Relaxed structures from a DFT study of Be on Rh's site at the coherent twin boundary on (111) in Rh (Fm-3m)

They can include metastable forms and reference structures, such as a clean host or a free molecule. Learned potentials proposed many of the starting structures, and made any amorphous part.

A guest at one site (BeRh191), relaxed in r2SCAN:
192
Lattice="8.0634 -4.6554 0 0 9.3109 0 0 0 35.1183" pbc="T T T"
Rh 4.031 -2.327 0.005
Rh 6.72 -2.328 0.005
Rh 2.688 0.001 0.005
Rh 5.378 -0.001 0.007
Rh 1.345 2.327 0.005
Rh 4.031 2.327 0.005
Rh 6.719 2.328 0.005
Rh 0 4.655 0.005
Rh 2.688 4.658 0.007
Rh 5.375 4.655 0.005
Rh 8.061 4.654 0.007
Rh 1.344 6.984 0.005
Rh 5.376 -3.104 2.2
Rh 1.344 -0.775 2.2
Rh 4.032 -0.775 2.2
Rh 6.723 -0.778 2.208
Rh 0.001 1.551 2.2
Rh 2.688 1.552 2.208
Rh 5.375 1.551 2.2
Rh 1.345 3.879 2.2
Rh 4.031 3.879 2.2
Rh 6.716 3.878 2.208
Rh 0 6.207 2.2
Rh 2.688 6.211 2.208
Rh 6.721 -3.877 4.4
Rh 5.372 -1.552 4.4
Rh 8.062 -1.551 4.394
Rh 1.346 0.777 4.404
Rh 4.03 0.777 4.404
Rh 6.718 0.779 4.4
Rh 2.688 3.101 4.404
Rh 5.377 3.105 4.394
Rh 1.342 5.428 4.4
Rh 4.033 5.428 4.4
Rh 0.003 7.759 4.4
Rh 2.688 7.757 4.394
Rh 4.027 -2.324 6.589
Rh 6.725 -2.325 6.589
Rh 0.004 0.002 6.585
Rh 2.688 0.023 6.615
Rh 5.372 0.002 6.585
Rh 1.364 2.316 6.615
Rh 4.011 2.316 6.615
Rh 6.714 2.33 6.589
Rh 0.001 4.65 6.589
Rh 5.375 4.65 6.589
Rh 2.688 4.651 6.585
Rh 1.348 6.987 6.589
Rh 5.376 -3.104 8.777
Rh 6.718 -0.775 8.777
Rh 1.355 -0.739 8.777
Rh 4.02 -0.739 8.777
Rh 0.037 1.544 8.777
Rh 5.338 1.544 8.777
Be 2.688 1.552 8.777
Rh 1.37 3.851 8.777
Rh 4.006 3.851 8.777
Rh 6.721 3.88 8.777
Rh 0 6.207 8.777
Rh 2.688 6.206 8.777
Rh 2.688 0.023 10.939
Rh 1.364 2.316 10.939
Rh 4.011 2.316 10.939
Rh 4.027 -2.324 10.966
Rh 6.725 -2.325 10.966
Rh 0.004 0.002 10.97
Rh 5.372 0.002 10.97
Rh 6.714 2.33 10.966
Rh 0.001 4.65 10.966
Rh 5.375 4.65 10.966
Rh 2.688 4.651 10.97
Rh 1.348 6.987 10.966
Rh 6.721 -3.877 13.155
Rh 5.372 -1.552 13.155
Rh 8.062 -1.551 13.16
Rh 1.346 0.777 13.151
Rh 4.03 0.777 13.151
Rh 6.718 0.779 13.155
Rh 2.688 3.101 13.151
Rh 5.377 3.105 13.16
Rh 1.342 5.428 13.155
Rh 4.033 5.428 13.155
Rh 0.003 7.759 13.155
Rh 2.688 7.757 13.16
Rh 6.723 -0.778 15.347
Rh 2.688 1.552 15.347
Rh 6.716 3.878 15.347
Rh 2.688 6.211 15.347
Rh 5.376 -3.104 15.355
Rh 1.344 -0.775 15.355
Rh 4.032 -0.775 15.355
Rh 0.001 1.551 15.355
Rh 5.375 1.551 15.355
Rh 1.345 3.879 15.355
Rh 4.031 3.879 15.355
Rh 0 6.207 15.355
Rh 4.031 -2.327 17.55
Rh 6.72 -2.328 17.55
Rh 2.688 0.001 17.549
Rh 5.378 -0.001 17.548
Rh 1.345 2.327 17.549
Rh 4.031 2.327 17.549
Rh 6.719 2.328 17.55
Rh 0 4.655 17.55
Rh 2.688 4.658 17.548
Rh 5.375 4.655 17.55
Rh 8.061 4.654 17.548
Rh 1.344 6.984 17.55
Rh 6.719 -3.88 19.746
Rh 2.688 -1.551 19.746
Rh 5.376 -1.552 19.746
Rh 1.345 0.776 19.748
Rh 4.031 0.776 19.748
Rh 6.72 0.776 19.746
Rh 0 3.103 19.746
Rh 2.688 3.103 19.748
Rh 5.375 3.103 19.746
Rh 1.344 5.432 19.746
Rh 4.032 5.432 19.746
Rh 0 7.759 19.746
Rh 5.376 -3.104 21.945
Rh 1.344 -0.776 21.945
Rh 4.032 -0.776 21.945
Rh 6.719 -0.776 21.943
Rh 0 1.552 21.945
Rh 2.688 1.552 21.946
Rh 5.376 1.552 21.945
Rh 1.344 3.88 21.945
Rh 4.032 3.88 21.945
Rh 6.72 3.88 21.943
Rh 0 6.207 21.945
Rh 2.688 6.207 21.943
Rh 4.032 -2.328 24.134
Rh 6.72 -2.328 24.134
Rh -0.001 0 24.135
Rh 2.688 0 24.134
Rh 5.376 0 24.135
Rh 1.344 2.328 24.134
Rh 4.031 2.328 24.134
Rh 6.72 2.328 24.134
Rh 0 4.655 24.134
Rh 2.688 4.656 24.135
Rh 5.376 4.655 24.134
Rh 1.344 6.983 24.134
Rh 6.719 -3.879 26.336
Rh 2.688 -1.552 26.336
Rh 5.375 -1.552 26.336
Rh 1.344 0.776 26.336
Rh 4.032 0.776 26.336
Rh 6.72 0.776 26.336
Rh 0 3.104 26.336
Rh 2.688 3.103 26.336
Rh 5.376 3.104 26.336
Rh 1.343 5.431 26.336
Rh 4.032 5.431 26.336
Rh 0 7.759 26.336
Rh 4.032 -2.328 28.539
Rh 6.72 -2.328 28.539
Rh -0.001 0 28.538
Rh 2.688 0 28.539
Rh 5.376 0 28.538
Rh 1.344 2.328 28.539
Rh 4.031 2.328 28.539
Rh 6.72 2.328 28.539
Rh 0 4.655 28.539
Rh 2.688 4.656 28.538
Rh 5.376 4.655 28.539
Rh 1.344 6.983 28.539
Rh 5.376 -3.104 30.728
Rh 1.344 -0.776 30.728
Rh 4.032 -0.776 30.728
Rh 6.719 -0.776 30.73
Rh 0 1.552 30.728
Rh 2.688 1.552 30.727
Rh 5.376 1.552 30.728
Rh 1.344 3.88 30.728
Rh 4.032 3.88 30.728
Rh 6.72 3.88 30.73
Rh 0 6.207 30.728
Rh 2.688 6.207 30.73
Rh 6.719 -3.88 32.927
Rh 2.688 -1.551 32.927
Rh 5.376 -1.552 32.927
Rh 1.345 0.776 32.925
Rh 4.031 0.776 32.925
Rh 6.72 0.776 32.927
Rh 0 3.103 32.927
Rh 2.688 3.103 32.925
Rh 5.375 3.103 32.927
Rh 1.344 5.432 32.927
Rh 4.032 5.432 32.927
Rh 0 7.759 32.927

A guest at one site (BeRh191), relaxed in r2SCAN:
192
Lattice="8.0634 -4.6554 0 0 9.3109 0 0 0 35.1183" pbc="T T T"
Rh 4.035 -2.33 0.013
Rh 6.72 -2.327 0.003
Rh 0 0 0.009
Rh 2.688 -0.001 0.003
Rh 5.376 0 0.004
Rh 1.343 2.329 0.003
Rh 4.028 2.326 0.013
Rh 6.718 2.328 0.003
Rh 0 4.66 0.013
Rh 2.688 4.655 0.004
Rh 5.375 4.654 0.003
Rh 1.345 6.983 0.003
Rh 5.375 -3.103 2.198
Rh 1.341 -0.774 2.203
Rh 4.028 -0.772 2.203
Rh 6.718 -0.781 2.203
Rh 0 1.548 2.203
Rh 2.688 1.552 2.198
Rh 5.381 1.553 2.203
Rh 1.345 3.875 2.203
Rh 4.035 3.883 2.203
Rh 6.723 3.881 2.203
Rh 0 6.207 2.198
Rh 2.683 6.209 2.203
Rh 6.737 -3.89 4.419
Rh 2.685 -1.55 4.4
Rh 5.374 -1.555 4.4
Rh 1.326 0.766 4.419
Rh 4.03 0.779 4.4
Rh 6.723 0.776 4.4
Rh 0 3.1 4.4
Rh 2.689 3.1 4.4
Rh 5.378 3.105 4.4
Rh 1.34 5.432 4.4
Rh 4.034 5.434 4.4
Rh 0 7.78 4.419
Rh 6.743 -2.37 6.579
Rh 4.032 -2.328 6.581
Be 0 0 6.585
Rh 2.64 0 6.579
Rh 5.376 0 6.58
Rh 1.32 2.286 6.579
Rh 4.032 2.328 6.581
Rh 6.744 2.369 6.579
Rh 0 4.655 6.581
Rh 2.688 4.655 6.58
Rh 5.424 4.656 6.579
Rh 1.32 7.025 6.579
Rh 1.324 -0.765 8.742
Rh 0 1.529 8.742
Rh 6.739 3.891 8.742
Rh 5.374 -3.103 8.769
Rh 4.028 -0.779 8.771
Rh 6.724 -0.777 8.771
Rh 2.689 1.553 8.769
Rh 5.375 1.557 8.771
Rh 1.339 3.878 8.771
Rh 4.035 3.876 8.771
Rh 0 6.206 8.769
Rh 2.689 6.212 8.771
Rh 0 0 10.949
Rh 4.032 -2.328 10.972
Rh 6.72 -2.329 10.967
Rh 2.686 0 10.967
Rh 5.376 0 10.969
Rh 1.343 2.327 10.967
Rh 4.032 2.328 10.972
Rh 6.72 2.329 10.967
Rh 0 4.656 10.972
Rh 2.688 4.655 10.969
Rh 5.377 4.655 10.967
Rh 1.343 6.985 10.967
Rh 6.721 -3.88 13.156
Rh 2.686 -1.551 13.158
Rh 5.377 -1.552 13.155
Rh 1.342 0.775 13.156
Rh 4.031 0.775 13.155
Rh 6.72 0.777 13.155
Rh 0 3.102 13.158
Rh 2.687 3.103 13.155
Rh 5.377 3.105 13.158
Rh 1.344 5.432 13.155
Rh 4.033 5.431 13.155
Rh 0 7.761 13.156
Rh 5.376 -3.104 15.354
Rh 1.344 -0.776 15.355
Rh 4.032 -0.776 15.354
Rh 6.72 -0.775 15.354
Rh 0 1.552 15.355
Rh 2.687 1.552 15.354
Rh 5.375 1.552 15.354
Rh 1.344 3.88 15.354
Rh 4.031 3.879 15.354
Rh 6.72 3.88 15.355
Rh 0 6.208 15.354
Rh 2.688 6.207 15.354
Rh 5.376 0 17.55
Rh 2.688 4.655 17.55
Rh 4.032 -2.328 17.55
Rh 6.72 -2.328 17.552
Rh 0 0 17.552
Rh 2.688 0 17.552
Rh 1.344 2.328 17.552
Rh 4.031 2.327 17.55
Rh 6.719 2.328 17.552
Rh 0 4.656 17.55
Rh 5.376 4.655 17.552
Rh 1.344 6.983 17.552
Rh 6.72 -3.88 19.749
Rh 2.688 -1.552 19.749
Rh 5.376 -1.552 19.748
Rh 1.344 0.776 19.749
Rh 4.032 0.776 19.748
Rh 6.719 0.776 19.748
Rh 0 3.103 19.749
Rh 2.688 3.104 19.748
Rh 5.376 3.104 19.749
Rh 1.344 5.431 19.748
Rh 4.032 5.431 19.748
Rh 0 7.759 19.749
Rh 5.376 -3.104 21.947
Rh 1.344 -0.776 21.947
Rh 4.032 -0.776 21.946
Rh 6.72 -0.776 21.946
Rh 0 1.552 21.947
Rh 2.688 1.552 21.947
Rh 5.376 1.552 21.946
Rh 1.344 3.88 21.946
Rh 4.032 3.88 21.946
Rh 6.719 3.879 21.947
Rh 0 6.207 21.947
Rh 2.688 6.207 21.946
Rh 4.032 -2.328 24.136
Rh 6.719 -2.328 24.136
Rh 0 0 24.135
Rh 2.688 0 24.136
Rh 5.376 0 24.136
Rh 1.344 2.328 24.136
Rh 4.032 2.328 24.136
Rh 6.72 2.328 24.136
Rh 0 4.655 24.136
Rh 2.688 4.655 24.136
Rh 5.376 4.656 24.136
Rh 1.344 6.983 24.136
Rh 6.719 -3.879 26.338
Rh 2.688 -1.552 26.338
Rh 5.376 -1.552 26.338
Rh 1.344 0.776 26.338
Rh 4.032 0.776 26.338
Rh 6.719 0.776 26.338
Rh 0 3.104 26.338
Rh 2.688 3.104 26.338
Rh 5.376 3.104 26.338
Rh 1.344 5.431 26.338
Rh 4.032 5.431 26.338
Rh 0 7.759 26.338
Rh 4.031 -2.327 28.542
Rh 6.719 -2.327 28.539
Rh 0 0 28.54
Rh 2.688 0 28.539
Rh 5.376 0 28.54
Rh 1.344 2.328 28.539
Rh 4.032 2.328 28.542
Rh 6.719 2.327 28.539
Rh 0 4.655 28.542
Rh 2.688 4.655 28.54
Rh 5.375 4.656 28.539
Rh 1.344 6.983 28.539
Rh 5.376 -3.104 30.73
Rh 1.344 -0.776 30.727
Rh 4.032 -0.776 30.73
Rh 6.72 -0.776 30.73
Rh 0 1.551 30.727
Rh 2.687 1.551 30.73
Rh 5.376 1.552 30.73
Rh 1.344 3.879 30.73
Rh 4.032 3.879 30.73
Rh 6.72 3.88 30.727
Rh 0 6.208 30.73
Rh 2.688 6.207 30.73
Rh 6.72 -3.88 32.928
Rh 2.689 -1.553 32.929
Rh 5.375 -1.552 32.927
Rh 1.343 0.776 32.928
Rh 4.031 0.776 32.927
Rh 6.72 0.776 32.927
Rh 0 3.105 32.929
Rh 2.688 3.103 32.927
Rh 5.374 3.103 32.929
Rh 1.343 5.431 32.927
Rh 4.032 5.432 32.927
Rh 0 7.76 32.928

A guest at one site (BeRh191), relaxed in r2SCAN:
192
Lattice="8.0634 -4.6554 0 0 9.3109 0 0 0 35.1183" pbc="T T T"
Rh 6.72 -2.328 0.002
Rh 0.003 0.002 0.006
Rh 2.685 0.002 0.006
Rh 5.372 0.004 0.006
Rh 8.062 -0.005 0.006
Rh 1.344 2.324 0.006
Rh 4.031 2.327 0.002
Rh 6.724 2.329 0.006
Rh 2.689 4.651 0.006
Rh 5.379 4.659 0.006
Rh 1.344 6.984 0.002
Rh 4.027 6.984 0.006
Rh 5.378 -3.1 2.202
Rh 1.344 -0.755 2.222
Rh 4.028 -0.774 2.202
Rh 6.717 -0.78 2.202
Rh 0.018 1.541 2.222
Rh 2.67 1.541 2.222
Rh 5.374 1.556 2.202
Rh 1.344 3.875 2.202
Rh 4.034 3.876 2.202
Rh 6.723 3.882 2.202
Rh 0.005 6.207 2.202
Rh 2.683 6.207 2.202
Rh 6.764 -3.879 4.389
Rh 5.375 -1.552 4.39
Rh 2.665 -1.514 4.389
Be 1.344 0.776 4.387
Rh 3.987 0.776 4.389
Rh 6.72 0.776 4.39
Rh 0.022 3.065 4.389
Rh 2.666 3.065 4.389
Rh 5.376 3.104 4.39
Rh 1.344 5.431 4.39
Rh 4.032 5.431 4.39
Rh 0.022 7.797 4.389
Rh 0.023 0.013 6.545
Rh 2.665 0.013 6.545
Rh 1.344 2.301 6.545
Rh 4.033 -2.323 6.568
Rh 6.722 -2.329 6.567
Rh 5.372 -0.004 6.568
Rh 4.029 2.326 6.567
Rh 6.718 2.333 6.568
Rh 0.005 4.654 6.568
Rh 2.683 4.654 6.568
Rh 5.379 4.652 6.568
Rh 1.344 6.986 6.567
Rh 5.377 -3.105 8.768
Rh 1.344 -0.775 8.769
Rh 4.027 -0.773 8.774
Rh 6.722 -0.777 8.768
Rh 0.001 1.551 8.769
Rh 2.687 1.551 8.769
Rh 5.374 1.55 8.768
Rh 1.344 3.874 8.774
Rh 4.03 3.879 8.768
Rh 6.724 3.882 8.774
Rh 0 6.209 8.768
Rh 2.688 6.209 8.768
Rh 4.033 -2.327 10.969
Rh 6.719 -2.327 10.972
Rh 0.001 0 10.971
Rh 2.687 0 10.971
Rh 5.375 -0.001 10.969
Rh 1.344 2.327 10.971
Rh 4.032 2.328 10.972
Rh 6.719 2.329 10.969
Rh 0.002 4.656 10.969
Rh 2.686 4.656 10.969
Rh 5.376 4.654 10.969
Rh 1.344 6.983 10.972
Rh 6.72 -3.879 13.159
Rh 2.687 -1.552 13.159
Rh 5.375 -1.551 13.159
Rh 1.344 0.776 13.16
Rh 4.031 0.776 13.159
Rh 6.72 0.776 13.156
Rh 0 3.103 13.159
Rh 2.688 3.103 13.159
Rh 5.376 3.104 13.159
Rh 1.344 5.431 13.159
Rh 4.032 5.431 13.156
Rh 0 7.759 13.159
Rh 5.376 -3.104 15.357
Rh 1.344 -0.776 15.357
Rh 4.032 -0.776 15.357
Rh 6.72 -0.776 15.357
Rh 0 1.552 15.357
Rh 2.688 1.552 15.357
Rh 5.375 1.552 15.357
Rh 1.344 3.88 15.357
Rh 4.032 3.879 15.357
Rh 6.719 3.879 15.357
Rh 0 6.208 15.357
Rh 2.688 6.208 15.357
Rh 4.032 -2.328 17.554
Rh 6.72 -2.328 17.554
Rh 0 0 17.554
Rh 2.688 0 17.554
Rh 5.376 0 17.554
Rh 1.344 2.328 17.554
Rh 4.032 2.328 17.554
Rh 6.719 2.328 17.554
Rh 0 4.656 17.554
Rh 2.688 4.656 17.554
Rh 5.376 4.655 17.554
Rh 1.344 6.983 17.554
Rh 6.719 -3.88 19.751
Rh 2.688 -1.552 19.751
Rh 5.375 -1.552 19.751
Rh 1.344 0.776 19.752
Rh 4.032 0.776 19.751
Rh 6.72 0.776 19.751
Rh 0 3.104 19.751
Rh 2.688 3.104 19.751
Rh 5.376 3.104 19.751
Rh 1.344 5.431 19.751
Rh 4.032 5.431 19.751
Rh 0 7.759 19.751
Rh 5.376 -3.104 21.949
Rh 1.344 -0.776 21.949
Rh 4.032 -0.776 21.949
Rh 6.72 -0.776 21.949
Rh 0 1.552 21.949
Rh 2.688 1.552 21.949
Rh 5.376 1.552 21.949
Rh 1.344 3.88 21.949
Rh 4.032 3.879 21.949
Rh 6.719 3.879 21.949
Rh 0 6.207 21.949
Rh 2.688 6.207 21.949
Rh 4.032 -2.328 24.138
Rh 6.719 -2.328 24.137
Rh 0 0 24.137
Rh 2.688 0 24.137
Rh 5.376 0 24.138
Rh 1.344 2.328 24.137
Rh 4.032 2.328 24.137
Rh 6.719 2.328 24.138
Rh 0 4.656 24.138
Rh 2.688 4.656 24.138
Rh 5.375 4.655 24.138
Rh 1.344 6.983 24.137
Rh 6.719 -3.879 26.339
Rh 2.688 -1.552 26.339
Rh 5.375 -1.552 26.341
Rh 1.344 0.776 26.339
Rh 4.032 0.776 26.339
Rh 6.72 0.776 26.34
Rh 0 3.104 26.339
Rh 2.688 3.104 26.339
Rh 5.376 3.104 26.341
Rh 1.344 5.431 26.341
Rh 4.032 5.431 26.34
Rh 0 7.759 26.339
Rh 4.032 -2.328 28.543
Rh 6.72 -2.328 28.542
Rh 0 0 28.54
Rh 2.687 0 28.54
Rh 5.376 0 28.543
Rh 1.344 2.327 28.54
Rh 4.031 2.328 28.542
Rh 6.719 2.328 28.543
Rh 0 4.656 28.543
Rh 2.688 4.656 28.543
Rh 5.376 4.655 28.543
Rh 1.344 6.984 28.542
Rh 5.376 -3.103 30.73
Rh 1.344 -0.775 30.73
Rh 4.033 -0.777 30.732
Rh 6.72 -0.776 30.73
Rh 0.001 1.551 30.73
Rh 2.687 1.551 30.73
Rh 5.375 1.552 30.73
Rh 1.344 3.881 30.732
Rh 4.032 3.879 30.73
Rh 6.718 3.879 30.732
Rh 0 6.208 30.73
Rh 2.687 6.208 30.73
Rh 2.689 -1.552 32.925
Rh 5.379 -1.554 32.934
Rh 1.344 0.776 32.931
Rh 4.032 0.775 32.925
Rh 6.72 0.776 32.927
Rh 0.001 3.104 32.925
Rh 2.687 3.104 32.925
Rh 5.372 3.102 32.934
Rh 8.062 3.104 32.925
Rh 1.344 5.435 32.934
Rh 4.032 5.431 32.927
Rh 6.719 5.43 32.925

A guest at one site (BeRh191), relaxed in r2SCAN:
192
Lattice="8.0634 -4.6554 0 0 9.3109 0 0 0 35.1183" pbc="T T T"
Rh 6.722 -2.324 0.006
Rh 0.003 0.002 0.008
Rh 2.688 0.021 0.027
Rh 5.372 0.002 0.008
Rh 8.061 -0.004 0.006
Rh 1.362 2.317 0.027
Rh 4.013 2.317 0.027
Rh 6.717 2.331 0.006
Rh 2.688 4.652 0.008
Rh 5.378 4.652 0.006
Rh 1.348 6.983 0.006
Rh 4.027 6.983 0.006
Rh 5.376 -3.104 2.193
Rh 6.72 -0.776 2.193
Rh 1.366 -0.737 2.193
Rh 4.01 -0.737 2.193
Rh 0.045 1.552 2.193
Be 2.688 1.552 2.189
Rh 5.331 1.552 2.193
Rh 1.366 3.841 2.193
Rh 4.009 3.841 2.193
Rh 6.72 3.88 2.193
Rh 0 6.207 2.193
Rh 2.688 6.207 2.193
Rh 2.688 -1.548 4.38
Rh 5.377 -1.548 4.381
Rh 1.361 0.786 4.36
Rh 4.014 0.786 4.36
Rh 6.717 0.773 4.381
Rh 0.003 3.102 4.38
Rh 2.688 3.083 4.36
Rh 5.372 3.102 4.38
Rh 8.062 3.107 4.381
Rh 1.348 5.431 4.381
Rh 4.028 5.431 4.381
Rh 6.722 5.428 4.381
Rh 4.033 -2.323 6.568
Rh 6.723 -2.331 6.568
Rh -0.001 0 6.572
Rh 2.688 0.004 6.567
Rh 5.376 0 6.572
Rh 1.348 2.325 6.567
Rh 4.028 2.325 6.567
Rh 6.716 2.324 6.568
Rh 0.005 4.654 6.568
Rh 2.688 4.656 6.572
Rh 5.371 4.654 6.568
Rh 1.343 6.988 6.568
Rh 5.376 -3.104 8.773
Rh 1.345 -0.776 8.772
Rh 4.031 -0.776 8.772
Rh 6.715 -0.773 8.763
Rh 0 1.553 8.772
Rh 2.688 1.552 8.766
Rh 5.375 1.553 8.772
Rh 1.343 3.879 8.772
Rh 4.032 3.879 8.772
Rh 6.725 3.882 8.763
Rh 0 6.207 8.773
Rh 2.688 6.201 8.763
Rh 6.719 -2.326 10.971
Rh 0 0 10.971
Rh 2.688 0 10.972
Rh 5.375 0 10.971
Rh 8.062 0 10.971
Rh 1.344 2.328 10.972
Rh 4.032 2.328 10.972
Rh 6.72 2.329 10.971
Rh 2.688 4.655 10.971
Rh 5.377 4.655 10.971
Rh 1.345 6.982 10.971
Rh 4.031 6.982 10.971
Rh 6.72 -3.879 13.161
Rh 2.688 -1.552 13.16
Rh 5.376 -1.552 13.161
Rh 1.344 0.776 13.161
Rh 4.032 0.776 13.161
Rh 6.72 0.776 13.161
Rh 0 3.104 13.16
Rh 2.688 3.104 13.161
Rh 5.376 3.104 13.16
Rh 1.344 5.431 13.161
Rh 4.032 5.431 13.161
Rh 0 7.759 13.161
Rh 5.376 -3.104 15.36
Rh 1.344 -0.776 15.359
Rh 4.032 -0.776 15.359
Rh 6.719 -0.776 15.357
Rh 0 1.552 15.359
Rh 2.688 1.552 15.358
Rh 5.376 1.552 15.359
Rh 1.344 3.879 15.359
Rh 4.032 3.879 15.359
Rh 6.72 3.88 15.357
Rh 0 6.207 15.36
Rh 2.688 6.207 15.357
Rh 4.032 -2.328 17.555
Rh 6.72 -2.328 17.555
Rh 0 0 17.556
Rh 2.688 0 17.556
Rh 5.376 0 17.556
Rh 1.344 2.328 17.556
Rh 4.032 2.328 17.556
Rh 6.719 2.328 17.555
Rh 0 4.655 17.555
Rh 2.688 4.656 17.556
Rh 5.376 4.655 17.555
Rh 1.344 6.983 17.555
Rh 6.72 -3.88 19.752
Rh 2.688 -1.552 19.752
Rh 5.376 -1.552 19.752
Rh 1.344 0.776 19.752
Rh 4.032 0.776 19.752
Rh 6.719 0.776 19.752
Rh 0 3.104 19.752
Rh 2.688 3.104 19.752
Rh 5.376 3.104 19.752
Rh 1.344 5.431 19.752
Rh 4.032 5.431 19.752
Rh 0 7.759 19.752
Rh 2.688 1.552 21.95
Rh 5.376 -3.104 21.951
Rh 1.344 -0.776 21.951
Rh 4.032 -0.776 21.951
Rh 6.719 -0.776 21.951
Rh 0 1.552 21.951
Rh 5.376 1.552 21.951
Rh 1.344 3.88 21.951
Rh 4.032 3.88 21.951
Rh 6.72 3.88 21.951
Rh 0 6.207 21.951
Rh 2.688 6.207 21.951
Rh 4.032 -2.328 24.14
Rh 6.72 -2.328 24.14
Rh 0 0 24.139
Rh 2.688 0 24.138
Rh 5.376 0 24.139
Rh 1.344 2.328 24.138
Rh 4.032 2.328 24.138
Rh 6.719 2.328 24.14
Rh 0 4.655 24.14
Rh 2.688 4.655 24.139
Rh 5.376 4.655 24.14
Rh 1.344 6.983 24.14
Rh 6.719 -3.879 26.342
Rh 2.688 -1.551 26.342
Rh 5.375 -1.552 26.342
Rh 1.344 0.776 26.339
Rh 4.031 0.776 26.339
Rh 6.72 0.776 26.342
Rh 0.001 3.103 26.342
Rh 2.688 3.103 26.339
Rh 5.375 3.103 26.342
Rh 1.344 5.431 26.342
Rh 4.032 5.431 26.342
Rh 0 7.759 26.342
Rh 4.031 -2.327 28.543
Rh 6.72 -2.327 28.543
Rh 2.688 0.001 28.543
Rh 5.378 -0.001 28.544
Rh 1.345 2.327 28.543
Rh 4.031 2.327 28.543
Rh 6.719 2.328 28.543
Rh 0 4.655 28.543
Rh 2.688 4.658 28.544
Rh 5.376 4.655 28.543
Rh 8.061 4.654 28.544
Rh 1.344 6.983 28.543
Rh 5.376 -3.104 30.73
Rh 1.343 -0.776 30.729
Rh 4.033 -0.776 30.729
Rh 6.723 -0.778 30.738
Rh 0 1.551 30.729
Rh 2.688 1.552 30.735
Rh 5.376 1.551 30.729
Rh 1.345 3.88 30.729
Rh 4.031 3.88 30.729
Rh 6.716 3.877 30.738
Rh 0 6.207 30.73
Rh 2.688 6.211 30.738
Rh 6.723 -3.876 32.929
Rh 2.688 -1.552 32.925
Rh 5.371 -1.551 32.929
Rh 1.347 0.778 32.93
Rh 4.029 0.778 32.93
Rh 6.716 0.78 32.929
Rh 0 3.104 32.925
Rh 2.688 3.1 32.93
Rh 5.376 3.104 32.925
Rh 1.342 5.427 32.929
Rh 4.033 5.427 32.929
Rh 0.005 7.76 32.929
